Crystal record: CdPb2Cl6 (P-31m)

This crystal was modelled from CdSn2Cl6 (P-31m; itself a randomly generated crystal) by replacing Sn by Pb.

Method
VASP relaxed the cell in PBEsol, with PBE PAW potentials (Cl, Cd, Pb_d), a 450 eV cutoff, Gaussian smearing of 0.02 eV. That geometry also served for the hybrid HSE06@PBE (GPAW). A copy was also relaxed with the machine-learned potential PET-OMat-S.

Computing times, on virtual CPUs of a shared server
Method | k-points | One run
PBEsol (VASP) | 4×4×4 | not given
HSE06@PBE (GPAW) | 2×2×2 | 82 s on 2 CPUs
PET-OMat-S | n/a | under 1 s on 1 CPU
One run is the wall time to compute the 9-atom cell from scratch, at fixed geometry with those k-points, plus any analysis of its bands, orbitals and charges, which differs between methods.

The HSE06@PBE k-mesh misses a band edge, which was reached by a step of 0.65 eV along the PBEsol bands. Spin-orbit coupling is left out of the properties listed below, though the crystal holds Pb. In PBEsol, the conduction edge lies off the points of symmetry and was only roughly located, which at times puts the electron mass 10% or more off.

Structure
data_CdPb2Cl6
_symmetry_space_group_name_H-M 'P-31m'
_symmetry_Int_Tables_number 162
_cell_length_a 7.034
_cell_length_b 7.034
_cell_length_c 5.951
_cell_angle_alpha 90
_cell_angle_beta 90
_cell_angle_gamma 120
loop_
_atom_site_label
_atom_site_fract_x
_atom_site_fract_y
_atom_site_fract_z
Cl1 0 0.6818 0.2347
Cd1 0 0 0
Pb1 0.3333 0.6667 0.5

Properties
Band gap (eV): PBEsol gives 2.17, HSE06@PBE gives 3.23
Formation energy (eV/atom): PBEsol gives −1.103, PET-OMat-S gives −1.281
Volume per atom (Å³): PBEsol gives 28.33, PET-OMat-S gives 30.09
Bulk modulus (GPa): PBEsol gives 38, PET-OMat-S gives 32
Harmonic-mean electron mass (m_e): PBEsol gives 0.377
Harmonic-mean hole mass (m_e): PBEsol gives 0.73

In PBEsol the gap is indirect; the valence edge is mainly Cl p and Pb s; the conduction edge is mainly Cd s and Pb p.

Stability
At 0 K, PBEsol finds a vibration that is very soft or unstable.